Relaxed surfaces of AgGaCdTe3 (C2221)

Miller indices refer to the conventional cell with roughly a = 6.4 Å, b = 18.5 Å, c = 6.3 Å. A slab's termination, or an adsorbate's site, needn't be the most stable one. Unless it was free, the lattice is the bulk crystal's, which may come from another functional.

A (130) slab (6 Ag, 6 Cd, 6 Ga and 18 Te atoms), relaxed in r2SCAN+rVV10:
36
Lattice="6.3302 0 0 0 13.4008 0 0 0 25.6995" pbc="T T F"
Te 0.088 3.362 6.763
Te 0.173 12.543 7.115
Te 6.026 7.969 7.197
Ga 1.229 1.399 7.826
Ag 1.015 5.651 7.915
Cd 1.232 10.093 8.041
Ag 5.149 3.752 9.176
Cd 4.771 12.583 9.343
Te 3.232 1.535 9.443
Te 3.242 5.829 9.545
Ga 4.827 7.941 9.485
Te 3.393 10.169 9.736
Te 0.212 3.755 11.598
Te 0.056 8.018 11.64
Ga 1.696 5.93 11.687
Ag 1.554 10.351 11.837
Te 6.27 12.593 11.788
Cd 1.721 1.37 11.858
Cd 4.887 3.816 13.842
Te 3.105 5.994 13.912
Ag 4.719 8.236 13.862
Ga 4.861 12.657 14.013
Te 3.377 1.431 14.101
Te 3.221 10.569 14.059
Te 0.228 8.417 15.963
Ga 1.662 10.645 16.215
Te 0.077 12.757 16.154
Te 0.067 3.651 16.256
Cd 1.606 6.004 16.356
Ag 1.984 1.434 16.523
Cd 4.397 8.493 17.658
Ag 4.181 12.936 17.784
Ga 4.394 3.787 17.874
Te 2.861 10.618 18.503
Te 3.338 6.044 18.584
Te 3.253 1.824 18.936

A (130) slab (6 Ag, 6 Cd, 6 Ga and 18 Te atoms), relaxed in r2SCAN+rVV10:
36
Lattice="6.3302 0 0 0 13.4008 0 0 0 25.7606" pbc="T T F"
Te 3.01 1.376 6.87
Te 3.327 10.155 6.982
Te 3.077 6.003 7.357
Ag 4.273 3.548 7.88
Cd 4.331 12.609 7.852
Ga 4.399 8.114 8.041
Ag 1.846 10.448 9.303
Cd 1.855 1.435 9.374
Te 0.166 3.739 9.475
Ga 1.573 5.929 9.512
Te 0.144 8.18 9.56
Te 0.059 12.588 9.702
Cd 4.796 3.781 11.706
Te 3.105 6.039 11.657
Te 3.25 10.563 11.743
Te 3.332 1.384 11.801
Ag 4.784 8.256 11.777
Ga 4.886 12.648 11.867
Ga 1.721 10.586 13.894
Ag 1.618 1.577 13.984
Te 0.167 8.448 13.96
Te 0.085 12.671 14.018
Te 6.27 3.793 14.104
Cd 1.631 6.051 14.054
Te 3.224 10.645 16.059
Te 3.31 1.653 16.201
Ga 4.738 3.904 16.249
Te 3.332 6.094 16.285
Cd 5.02 8.397 16.386
Ag 5.012 12.785 16.458
Ga 1.234 1.718 17.719
Ag 1.108 6.284 17.881
Cd 1.166 10.624 17.908
Te 6.242 3.83 18.404
Te 0.162 13.078 18.779
Te 6.176 8.456 18.891

A (101) slab (10 Ag, 10 Cd, 10 Ga and 30 Te atoms), relaxed in r2SCAN+rVV10:
60
Lattice="9.0324 0 0 0 18.5663 0 0 0 23.645" pbc="T T F"
Te 3.474 9.213 6.733
Te 7.702 15.615 6.694
Te 3.103 3.025 7.039
Te 7.906 2.924 7.163
Te 7.746 9.386 7.371
Te 3.276 15.646 7.447
Ag 5.445 1.935 7.921
Ga 5.475 8.206 7.876
Ag 1.236 8.288 7.945
Cd 5.699 14.28 7.948
Cd 0.779 14.421 7.907
Ga 1.05 1.822 7.961
Ag 3.24 10.329 9.242
Ag 7.708 16.624 9.257
Cd 3.269 4.45 9.453
Cd 7.778 4.533 9.456
Te 5.489 6.207 9.503
Te 1.001 12.133 9.475
Ga 7.805 10.735 9.615
Te 5.53 12.088 9.629
Te 0.954 18.391 9.593
Te 1.035 6.181 9.675
Ga 3.243 17.03 9.655
Te 5.485 18.407 9.671
Ga 5.466 1.35 11.823
Ag 0.95 1.498 11.823
Te 3.341 2.922 11.842
Te 7.591 2.922 11.803
Ga 0.95 7.667 11.823
Ag 5.466 7.754 11.823
Te 3.104 9.226 11.831
Te 7.828 9.226 11.814
Cd 0.95 13.686 11.823
Cd 5.466 13.86 11.823
Te 3.15 15.477 11.826
Te 7.782 15.477 11.819
Te 0.865 6.181 13.97
Ga 3.126 10.735 14.03
Te 5.401 12.088 14.016
Ga 7.688 17.03 13.99
Te 5.447 18.407 13.974
Te 5.443 6.207 14.142
Te 0.945 18.391 14.052
Cd 7.662 4.45 14.192
Cd 3.154 4.533 14.189
Te 0.898 12.133 14.17
Ag 7.692 10.329 14.403
Ag 3.223 16.624 14.388
Ga 0.849 1.822 15.684
Ag 5.487 1.935 15.724
Ag 0.664 8.288 15.7
Cd 5.232 14.28 15.697
Cd 1.121 14.421 15.738
Ga 5.457 8.206 15.769
Te 7.655 15.646 16.198
Te 3.185 9.386 16.274
Te 3.025 2.924 16.482
Te 7.829 3.025 16.606
Te 7.457 9.213 16.912
Te 3.23 15.615 16.951

A (010) slab (4 Ag, 4 Cd, 4 Ga and 12 Te atoms), relaxed in r2SCAN+rVV10:
24
Lattice="6.3302 0 0 0 6.443 0 0 0 32.7244" pbc="T T F"
Te 3.59 1.736 8.64
Te 5.905 4.707 8.64
Cd 1.583 0 8.788
Ag 1.583 3.222 9.99
Ga 4.748 0 10.27
Te 0.06 1.518 11.701
Te 3.105 4.925 11.701
Ga 1.583 0 13.221
Ag 4.748 3.222 13.175
Te 3.077 1.586 14.69
Te 0.088 4.857 14.69
Cd 4.748 0 16.292
Cd 1.583 3.222 16.433
Te 6.242 1.636 18.035
Te 3.253 4.807 18.035
Ag 1.583 0 19.549
Ga 4.748 3.222 19.504
Te 3.225 1.704 21.024
Te 6.27 4.739 21.024
Ga 1.583 3.222 22.455
Ag 4.748 0 22.735
Cd 4.748 3.222 23.937
Te 0.425 1.486 24.085
Te 2.74 4.957 24.085

A (150) slab (8 Ag, 8 Cd, 8 Ga and 24 Te atoms), relaxed in r2SCAN+rVV10:
48
Lattice="6.3302 0 0 0 18.5911 0 0 0 28.6679" pbc="T T F"
Te 5.869 14.034 7.68
Te 0.094 9.552 8.267
Cd 1.491 15.505 8.757
Ag 0.991 12.046 8.934
Te 3.58 17.052 9.369
Te 0.187 5.507 9.548
Ga 1.238 7.862 9.719
Ga 4.701 14.745 9.924
Ag 5.132 10.488 10.514
Te 3.212 12.619 10.468
Te 6.086 1.094 10.729
Cd 1.276 3.369 11.031
Te 3.24 8.384 11.258
Ag 1.589 17.667 11.274
Cd 4.785 6.067 11.713
Te 0.092 15.293 11.9
Ga 1.654 13.233 12.503
Te 3.446 3.791 12.653
Te 0.163 11.1 12.88
Ga 4.901 1.555 12.993
Cd 1.687 8.831 13.602
Te 3.159 18.245 13.551
Ag 4.75 16.029 14.039
Te 6.3 6.654 14.07
Ag 1.585 4.456 14.629
Te 3.135 13.831 14.598
Te 6.325 2.24 15.117
Cd 4.852 11.654 15.066
Ga 1.736 0.339 15.675
Te 3.328 9.385 15.788
Te 0.281 16.694 16.015
Ga 4.819 7.252 16.165
Te 3.258 5.192 16.768
Cd 1.619 14.418 16.955
Ag 4.754 2.818 17.394
Te 0.075 12.101 17.41
Cd 4.441 17.116 17.637
Te 2.921 0.8 17.939
Te 0.047 7.866 18.2
Ag 1.967 9.997 18.154
Ga 1.536 5.74 18.744
Ga 4.404 12.623 18.949
Te 3.352 14.978 19.12
Te 0.415 3.433 19.299
Ag 4.156 8.439 19.734
Cd 4.657 4.98 19.911
Te 3.259 10.933 20.401
Te 2.704 6.451 20.988

A (031) slab (10 Ag, 10 Cd, 10 Ga and 30 Te atoms), relaxed in r2SCAN+rVV10 with the first 12 atoms held:
60
Lattice="6.443 0 0 0 26.5585 0 0 0 23.6003" pbc="T T F"
Te 4.81 21.941 11.625
Ga 0 6.383 11.743
Cd 0 10.781 11.714
Te 4.924 4.226 11.8
Te 4.854 8.478 11.805
Ag 0 15.31 11.819
Te 4.74 17.506 11.8
Ag 0 19.701 11.782
Te 4.854 26.534 11.796
Ga 0 2.069 11.858
Cd 0 24.23 11.887
Te 4.81 13.071 11.975
Te 4.64 0.056 6.948
Te 4.689 4.604 7.057
Te 4.933 8.75 7.081
Te 4.835 12.937 7.201
Te 4.52 17.558 7.338
Te 4.551 22.05 7.253
Ag 5.832 24.368 7.95
Cd 5.876 2.221 8.01
Ga 5.95 6.557 8.016
Ga 6.1 10.873 7.978
Cd 5.999 15.386 8.031
Ag 5.905 19.832 8.018
Cd 3.304 26.253 9.318
Ag 3.403 8.528 9.444
Ga 3.243 21.95 9.416
Ag 3.374 4.17 9.473
Te 1.711 10.809 9.456
Te 1.534 6.416 9.581
Cd 3.307 13.195 9.641
Ga 3.257 17.691 9.597
Te 1.69 19.79 9.575
Te 1.609 24.05 9.584
Te 1.73 15.487 9.668
Te 1.594 2.039 9.766
Te 1.594 6.414 13.834
Te 1.73 19.524 13.933
Te 1.534 2.036 14.019
Te 1.609 10.961 14.016
Te 1.69 15.222 14.025
Ga 3.257 17.321 14.003
Cd 3.307 21.817 13.96
Ag 3.374 4.283 14.127
Te 1.711 24.203 14.145
Ga 3.243 13.061 14.184
Ag 3.403 26.484 14.157
Cd 3.304 8.758 14.283
Ga 5.95 1.896 15.584
Cd 5.876 6.232 15.59
Ag 5.905 15.179 15.582
Cd 5.999 19.625 15.569
Ga 6.1 24.138 15.622
Ag 5.832 10.643 15.65
Te 4.551 12.962 16.347
Te 4.52 17.453 16.262
Te 4.835 22.074 16.399
Te 4.689 3.849 16.543
Te 4.933 26.262 16.52
Te 4.64 8.397 16.652

A (021) slab (4 Ag, 4 Cd, 4 Ga and 12 Te atoms), relaxed in r2SCAN+rVV10 with the first 10 atoms held:
24
Lattice="6.443 0 0 3.2215 11.2361 0 0 0 24.2656" pbc="T T F"
Te 4.924 5.887 10.265
Ga 6.443 3.783 10.747
Te 4.854 1.717 11.098
Cd 3.222 10.713 11.641
Te 8.032 8.417 11.836
Ag 3.222 6.252 12.43
Te 1.519 4.103 12.88
Ag 3.222 1.955 13.331
Te 4.81 11.026 13.925
Cd 6.443 8.73 14.12
Te 7.458 7.56 7.349
Ag 3.128 8.817 8.178
Te 1.223 3.468 8.457
Ag 2.722 5.821 8.66
Cd 2.777 1.464 9.329
Te 4.989 10.097 9.501
Ga 6.528 7.93 9.719
Te 4.941 6.441 14.605
Ga 6.483 4.294 15.089
Ga 5.936 0.131 15.359
Te 4.738 2.354 15.667
Cd 2.683 6.843 16.144
Te 7.964 9.385 16.464
Te 1.525 4.599 17.129
